Relaxed crystal structures

CuIn2PS2 (I-4m2), relaxed in r2SCAN:
{"group": "I-4m2", "cell": {"a": 4.036, "c": 16.715}, "sites": [["Cu", "2a", 0, 0, 0], ["In", "4e", 0, 0, 0.3408], ["P", "2c", 0, 0.5, 0.25], ["S", "4f", 0, 0.5, 0.5699]]}

CuIn3P2S2 (P-4m2), relaxed in r2SCAN:
{"group": "P-4m2", "cell": {"a": 4.08, "c": 11.261}, "sites": [["Cu", "1a", 0, 0, 0], ["In", "1d", 0, 0, 0.5], ["In", "2f", 0.5, 0.5, 0.2325], ["P", "2g", 0, 0.5, 0.3659], ["S", "2g", 0, 0.5, 0.8981]]}

AgCuP2S2 (P21/m), relaxed in r2SCAN:
{"group": "P2_1/m", "cell": {"a": 11.52, "b": 3.559, "c": 5.548, "beta": 88.73}, "sites": [["Cu", "2e", 0.1511, 0.25, 0.0815], ["Ag", "2e", 0.6567, 0.25, 0.3992], ["P", "2e", 0.012, 0.25, 0.3657], ["P", "2e", 0.4971, 0.25, 0.1309], ["S", "2e", 0.3269, 0.25, 0.2652], ["S", "2e", 0.8531, 0.25, 0.1845]]}

CuAlP2S6 (R3), relaxed in r2SCAN:
{"group": "R3", "cell": {"a": 5.973, "c": 20.111}, "sites": [["Cu", "3a", 0, 0, 0], ["Al", "3a", 0, 0, 0.4093], ["P", "3a", 0, 0, 0.6814], ["P", "3a", 0, 0, 0.79], ["S", "9b", 0.0058, 0.3546, 0.1475], ["S", "9b", 0.0174, 0.6416, 0.9876]]}

Cu2MgP2S6 (R3), relaxed in r2SCAN:
{"group": "R3", "cell": {"a": 6.12, "c": 20.606}, "sites": [["Cu", "3a", 0, 0, 0], ["Cu", "3a", 0, 0, 0.1341], ["Mg", "3a", 0, 0, 0.4007], ["P", "3a", 0, 0, 0.6793], ["P", "3a", 0, 0, 0.7878], ["S", "9b", -0.0023, 0.3579, 0.1495], ["S", "9b", -0.0012, 0.6399, 0.9847]]}
